Relaxed structures: Fddd TiSi2(111) on I4/mcm V5Si3(100)

4 cells of TiSi2(111) on 2 of V5Si3(100), with [1-10] along [001]; the film is strained by −1.2% and −1.5% in the plane and +0.7% along its normal. The learned potential PET-MAD placed the film on the substrate, for up to three pairs of terminations. DFT then relaxed up to 6 Å on each side of the interface, with the rest of the substrate held and the rest of the film rigid, and the same atoms of each slab alone.

The strained slab of Fddd TiSi2(111) alone (64 Si and 32 Ti atoms), relaxed in r2SCAN+rVV10:
96
Lattice="4.6904 0 0 0 18.6802 0 0 0 28" pbc="T T F"
Si 1.845 1.809 6.972
Si 0.672 6.479 6.972
Si 4.19 11.149 6.972
Si 3.018 15.819 6.972
Si 4.105 4.563 7.624
Si 2.932 9.233 7.624
Si 1.76 13.903 7.624
Si 0.587 18.573 7.624
Ti 4.129 2.122 7.965
Ti 2.956 6.792 7.965
Ti 1.784 11.462 7.965
Ti 0.611 16.132 7.965
Ti 1.8 4.048 8.726
Ti 0.627 8.718 8.726
Ti 4.145 13.388 8.726
Ti 2.972 18.058 8.726
Si 1.774 1.563 9.332
Si 0.602 6.234 9.332
Si 4.12 10.904 9.332
Si 2.947 15.574 9.332
Si 4.128 3.462 10.099
Si 2.955 8.132 10.099
Si 1.782 12.802 10.099
Si 0.61 17.472 10.099
Si 4.158 0.975 10.394
Si 2.986 5.645 10.394
Si 1.813 10.315 10.394
Si 0.64 14.985 10.394
Si 1.835 2.921 11.355
Si 0.662 7.591 11.355
Si 4.18 12.261 11.355
Si 3.008 16.931 11.355
Ti 1.77 0.41 11.677
Ti 0.598 5.08 11.677
Ti 4.115 9.75 11.677
Ti 2.943 14.42 11.677
Ti 4.165 2.304 12.586
Ti 2.992 6.974 12.586
Ti 1.82 11.644 12.586
Ti 0.647 16.314 12.586
Si 2.951 4.478 12.927
Si 1.779 9.148 12.927
Si 0.606 13.819 12.927
Si 4.124 18.488 12.927
Si 1.803 1.707 13.854
Si 0.631 6.377 13.854
Si 4.148 11.047 13.854
Si 2.976 15.717 13.854
Si 0.66 3.907 14.147
Si 4.178 8.577 14.147
Si 3.005 13.247 14.147
Si 1.832 17.917 14.147
Si 4.2 1.133 15.067
Si 3.027 5.803 15.067
Si 1.855 10.473 15.067
Si 0.682 15.143 15.067
Ti 2.988 3.312 15.413
Ti 1.815 7.982 15.413
Ti 0.643 12.652 15.413
Ti 4.161 17.322 15.413
Ti 1.848 0.539 16.304
Ti 0.675 5.209 16.304
Ti 4.193 9.879 16.304
Ti 3.021 14.549 16.304
Si 0.602 2.684 16.632
Si 4.119 7.354 16.632
Si 2.947 12.024 16.632
Si 1.774 16.694 16.632
Si 2.995 4.639 17.598
Si 1.822 9.309 17.598
Si 0.649 13.979 17.598
Si 4.167 18.649 17.598
Si 3.024 2.163 17.883
Si 1.852 6.833 17.883
Si 0.679 11.503 17.883
Si 4.197 16.173 17.883
Si 0.719 4.062 18.62
Si 4.237 8.732 18.62
Si 3.064 13.402 18.62
Si 1.891 18.073 18.62
Ti 0.657 1.578 19.228
Ti 4.175 6.248 19.228
Ti 3.003 10.918 19.228
Ti 1.83 15.588 19.228
Ti 3.023 3.499 20.018
Ti 1.851 8.169 20.018
Ti 0.678 12.839 20.018
Ti 4.196 17.509 20.018
Si 3.076 1.07 20.385
Si 1.903 5.74 20.385
Si 0.731 10.41 20.385
Si 4.248 15.08 20.385
Si 0.627 3.819 20.966
Si 4.145 8.489 20.966
Si 2.972 13.159 20.966
Si 1.799 17.829 20.966

The interface (100 Si, 32 Ti and 60 V atoms), relaxed in r2SCAN+rVV10:
192
Lattice="4.6904 0 0 0 18.6802 0 0 0 43.2" pbc="T T F"
V 0.003 3.94 7.307
V 2.349 5.403 7.302
V 0.003 13.28 7.307
V 2.349 14.743 7.302
Si 2.35 2.988 7.964
Si 0.004 6.354 7.961
Si 2.35 12.328 7.964
Si 0.004 15.694 7.961
V 0.005 2.198 8.876
V 2.348 7.14 8.875
V 0.005 11.538 8.876
V 2.348 16.48 8.875
Si 1.175 0.001 9.369
Si 3.522 -0.002 9.367
Si 1.175 9.341 9.369
Si 3.522 9.338 9.367
V 1.175 4.673 9.553
V 3.522 4.67 9.555
V 1.175 14.013 9.553
V 3.522 14.01 9.555
V 2.351 2.067 10.278
V 0.007 7.272 10.277
V 2.351 11.407 10.278
V 0.007 16.612 10.277
Si 0.004 3.128 11.118
Si 2.35 6.215 11.118
Si 0.004 12.468 11.118
Si 2.35 15.555 11.118
V 0.001 0.673 11.569
V 2.347 8.67 11.569
V 0.001 10.013 11.569
V 2.347 18.01 11.569
V 2.348 3.961 12.131
V 0.003 5.383 12.133
V 2.348 13.301 12.131
V 0.003 14.723 12.133
Si 2.342 1.536 12.665
Si 4.689 7.804 12.664
Si 2.342 10.877 12.665
Si 4.689 17.145 12.664
V 0 2.571 13.51
V 2.345 6.769 13.51
V 0 11.911 13.51
V 2.345 16.109 13.51
V 1.173 0 14.205
V 3.518 0 14.205
Si 1.173 4.67 14.205
Si 3.518 4.67 14.205
V 1.173 9.34 14.205
V 3.518 9.34 14.205
Si 1.173 14.01 14.205
Si 3.518 14.01 14.205
V 2.345 2.571 14.9
V 0 6.769 14.9
V 2.345 11.911 14.9
V 0 16.109 14.9
Si 2.348 17.134 15.709
Si 4.688 1.533 15.751
Si 2.329 7.805 15.77
Si 0.002 10.868 15.787
V 0.02 3.953 16.303
V 2.338 5.359 16.307
V 0 13.289 16.28
V 2.355 14.705 16.271
V 2.358 0.651 16.807
V 0.032 17.986 16.811
V 4.648 8.684 16.916
V 2.346 10.017 16.884
Si 0.032 15.538 17.228
Si 4.685 6.231 17.33
Si 2.357 12.47 17.325
Si 2.41 3.059 17.366
V 2.386 16.63 18.049
V 0.069 2.021 18.14
V 2.342 7.308 18.163
V 0.006 11.431 18.212
V 1.211 4.652 18.816
V 1.188 14.067 18.832
V 3.525 14.1 18.829
V 3.555 4.653 18.869
Si 1.239 18.642 19.014
Si 3.587 18.634 18.965
Si 1.171 9.378 19.096
Si 3.505 9.396 19.186
V 0.059 16.514 19.392
V 4.63 7.2 19.602
V 2.357 11.579 19.604
V 2.427 1.955 19.753
Si 2.38 15.782 20.32
Si 0.173 2.991 20.399
Si 2.207 6.251 20.425
Si 4.653 12.586 20.448
V 2.53 3.901 21.084
V 4.656 5.343 21.268
V 2.325 13.543 21.291
V 0.079 15.028 21.338
Si 4.108 17.617 21.439
Si 1.797 0.094 21.635
Si 3.339 7.995 21.594
Si 1.55 11.249 21.932
Si 3.632 1.727 22.066
Si 0.181 9.617 22.825
Ti 1.315 2.467 22.933
Ti 2.379 16.464 22.868
Si 1.59 4.975 23.003
Ti 0.594 7.224 23.017
Ti 3.834 11.881 22.979
Si 3.558 14.306 23.223
Ti 0.24 18.447 23.708
Ti 2.599 9.087 23.83
Ti 3.851 4.337 23.874
Ti 1.285 13.674 23.942
Si 2.831 6.611 24.238
Si 0.224 15.99 24.208
Si 3.647 1.881 24.405
Si 1.421 11.239 24.414
Si 2.591 17.831 25.004
Si 1.459 3.761 25.204
Si 0.278 8.429 25.203
Si 3.692 13.046 25.282
Si 1.387 1.274 25.435
Si 2.56 15.336 25.424
Si 0.383 5.97 25.462
Si 3.817 10.591 25.486
Si 3.843 3.225 26.412
Si 2.658 7.887 26.399
Si 0.294 17.254 26.369
Si 1.456 12.573 26.454
Ti 3.732 0.711 26.709
Ti 2.652 5.402 26.738
Ti 1.436 10.057 26.741
Ti 0.233 14.753 26.699
Ti 1.461 2.616 27.635
Ti 0.289 7.286 27.635
Ti 3.807 11.957 27.635
Ti 2.634 16.627 27.635
Si 1.421 0.12 27.976
Si 0.248 4.79 27.976
Si 3.766 9.46 27.976
Si 2.593 14.13 27.976
Si 3.79 2.019 28.903
Si 2.618 6.689 28.903
Si 1.445 11.359 28.903
Si 0.273 16.029 28.903
Si 2.647 4.219 29.196
Si 1.474 8.889 29.196
Si 0.301 13.559 29.196
Si 3.819 18.229 29.196
Si 1.497 1.445 30.116
Si 0.324 6.115 30.116
Si 3.842 10.785 30.116
Si 2.669 15.455 30.116
Ti 0.285 3.624 30.462
Ti 3.803 8.294 30.462
Ti 2.63 12.964 30.462
Ti 1.457 17.634 30.462
Ti 3.835 0.851 31.353
Ti 2.663 5.521 31.353
Ti 1.49 10.191 31.353
Ti 0.317 14.861 31.353
Si 2.589 2.996 31.681
Si 1.416 7.666 31.681
Si 0.243 12.336 31.681
Si 3.761 17.006 31.681
Si 1.464 0.281 32.647
Si 0.291 4.951 32.647
Si 3.809 9.621 32.647
Si 2.636 14.291 32.647
Si 0.321 2.475 32.932
Si 3.839 7.145 32.932
Si 2.666 11.815 32.932
Si 1.493 16.485 32.932
Si 2.706 4.374 33.669
Si 1.533 9.044 33.669
Si 0.361 13.714 33.669
Si 3.878 18.384 33.669
Ti 2.645 1.89 34.277
Ti 1.472 6.56 34.277
Ti 0.299 11.23 34.277
Ti 3.817 15.9 34.277
Ti 0.32 3.811 35.067
Ti 3.838 8.481 35.067
Ti 2.665 13.151 35.067
Ti 1.493 17.821 35.067
Si 0.373 1.382 35.434
Si 3.89 6.052 35.434
Si 2.718 10.722 35.434
Si 1.545 15.392 35.434
Si 2.614 4.131 36.015
Si 1.441 8.801 36.015
Si 0.269 13.471 36.015
Si 3.787 18.141 36.015

The interface (100 Si, 32 Ti and 60 V atoms), relaxed in r2SCAN+rVV10:
192
Lattice="4.6904 0 0 0 18.6802 0 0 0 40.96" pbc="T T F"
V 2.346 5.445 6.548
V 2.346 14.785 6.548
V 0.001 3.892 6.551
V 0.001 13.232 6.551
V 2.347 0.636 6.95
V 0.001 8.696 6.953
V 2.347 9.976 6.95
V 0.001 18.036 6.953
Si 2.348 3.059 7.231
Si 4.689 6.279 7.231
Si 2.348 12.399 7.231
Si 4.689 15.619 7.231
V 0.001 2.046 8.068
V 2.345 7.297 8.067
V 0.001 11.386 8.068
V 2.345 16.637 8.067
V 1.174 4.67 8.791
V 3.518 4.669 8.795
V 1.174 14.01 8.791
V 3.518 14.009 8.795
Si 1.175 0.002 8.942
Si 3.52 0 8.943
Si 1.175 9.342 8.942
Si 3.52 9.34 8.943
V 2.349 2.131 9.578
V 0.001 7.21 9.576
V 2.349 11.471 9.578
V 0.001 16.55 9.576
Si 0.003 3.126 10.366
Si 2.345 6.217 10.365
Si 0.003 12.466 10.366
Si 2.345 15.557 10.365
V 0.002 0.717 10.995
V 2.347 8.625 10.995
V 0.002 10.057 10.995
V 2.347 17.965 10.995
V 2.347 3.965 11.422
V 0.001 5.38 11.424
V 2.347 13.305 11.422
V 0.001 14.72 11.424
Si 2.345 1.551 11.964
Si 0 7.789 11.964
Si 2.345 10.891 11.964
Si 0 17.129 11.964
V 0 2.571 12.82
V 2.345 6.769 12.82
V 0 11.911 12.82
V 2.345 16.109 12.82
V 1.173 0 13.515
V 3.518 0 13.515
Si 1.173 4.67 13.515
Si 3.518 4.67 13.515
V 1.173 9.34 13.515
V 3.518 9.34 13.515
Si 1.173 14.01 13.515
Si 3.518 14.01 13.515
V 2.345 2.571 14.21
V 0 6.769 14.21
V 2.345 11.911 14.21
V 0 16.109 14.21
Si 0.025 1.538 15.044
Si 2.361 7.803 15.014
Si 4.669 10.883 15.036
Si 2.328 17.139 15.033
V 4.679 3.947 15.616
V 2.333 5.369 15.62
V 0.009 13.296 15.643
V 2.351 14.73 15.635
V 2.429 0.68 16.083
V 0.039 8.653 16.092
V 2.271 10.036 16.104
V 4.645 17.995 16.107
Si 4.657 6.211 16.647
Si 0.023 15.565 16.644
Si 2.323 3.079 16.657
Si 2.368 12.482 16.714
V 2.302 7.284 17.332
V 4.653 2.113 17.415
V 0.041 11.42 17.393
V 2.381 16.599 17.398
Si 1.197 0.07 18.051
Si 3.498 9.37 18.082
V 1.164 4.641 18.168
V 3.5 4.62 18.176
V 1.17 14.07 18.25
V 3.528 14.093 18.26
Si 3.538 0.017 18.385
Si 1.16 9.313 18.38
V 4.617 7.302 18.893
V 0.073 16.67 18.864
V 2.409 2.059 19.037
V 2.303 11.355 19.032
Si 2.292 6.361 19.464
Si 4.537 12.184 19.612
Si 0.209 2.907 19.692
Si 2.418 16.168 19.805
Si 4.637 5.28 20.287
Si 3.485 9.08 20.42
Si 2.404 13.726 20.429
Si 1.143 18.536 20.361
Ti 2.263 4.444 21.292
Si 1.31 11.6 21.343
Si 0.107 16.261 21.314
Si 3.441 2.19 21.36
Ti 1.144 9.135 21.446
Ti 3.456 18.352 21.392
Ti 0.041 13.829 21.517
Si 2.358 6.997 21.632
Ti 1.117 1.636 22.227
Ti 3.62 11.015 22.224
Ti 2.402 15.597 22.419
Ti 4.688 6.364 22.487
Si 4.649 3.86 22.723
Si 1.192 17.816 22.813
Si 3.631 8.589 22.88
Si 2.401 13.149 22.861
Si 3.518 0.989 23.628
Si 2.332 5.623 23.693
Si 1.218 10.373 23.668
Si 0.016 15.029 23.713
Si 2.328 3.168 23.947
Si 1.26 7.913 23.989
Si 0.057 12.554 23.979
Si 3.552 17.229 23.963
Si 1.219 0.486 24.897
Si 0.065 5.131 24.899
Si 2.418 14.49 24.928
Si 3.582 9.832 24.957
Ti 4.67 2.637 25.201
Ti 3.547 7.318 25.221
Ti 2.358 11.987 25.248
Ti 1.193 16.672 25.228
Ti 2.393 4.544 26.138
Ti 1.221 9.214 26.138
Ti 0.048 13.884 26.138
Ti 3.566 18.554 26.138
Si 2.353 2.048 26.478
Si 1.18 6.718 26.478
Si 0.007 11.388 26.478
Si 3.525 16.058 26.478
Si 0.032 3.947 27.406
Si 3.55 8.617 27.406
Si 2.377 13.287 27.406
Si 1.204 17.957 27.406
Si 0.061 1.476 27.699
Si 3.579 6.146 27.699
Si 2.406 10.816 27.699
Si 1.234 15.486 27.699
Si 2.429 3.372 28.618
Si 1.256 8.042 28.618
Si 0.084 12.712 28.618
Si 3.601 17.382 28.618
Ti 2.389 0.881 28.965
Ti 1.217 5.551 28.965
Ti 0.044 10.221 28.965
Ti 3.562 14.892 28.965
Ti 0.077 2.778 29.855
Ti 3.595 7.448 29.855
Ti 2.422 12.118 29.855
Ti 1.249 16.788 29.855
Si 0.003 0.253 30.183
Si 3.521 4.923 30.183
Si 2.348 9.593 30.183
Si 1.175 14.263 30.183
Si 2.396 2.208 31.149
Si 1.223 6.878 31.149
Si 0.051 11.548 31.149
Si 3.568 16.218 31.149
Si 1.253 4.402 31.434
Si 0.08 9.072 31.434
Si 3.598 13.742 31.434
Si 2.425 18.412 31.434
Si 0.12 1.632 32.172
Si 3.638 6.302 32.172
Si 2.465 10.972 32.172
Si 1.293 15.642 32.172
Ti 3.577 3.818 32.78
Ti 2.404 8.488 32.78
Ti 1.231 13.158 32.78
Ti 0.059 17.828 32.78
Ti 2.425 1.068 33.569
Ti 1.252 5.738 33.569
Ti 0.08 10.408 33.569
Ti 3.597 15.078 33.569
Si 1.305 3.309 33.936
Si 0.132 7.979 33.936
Si 3.65 12.649 33.936
Si 2.477 17.32 33.936
Si 0.028 1.388 34.518
Si 3.546 6.058 34.518
Si 2.373 10.728 34.518
Si 1.201 15.398 34.518
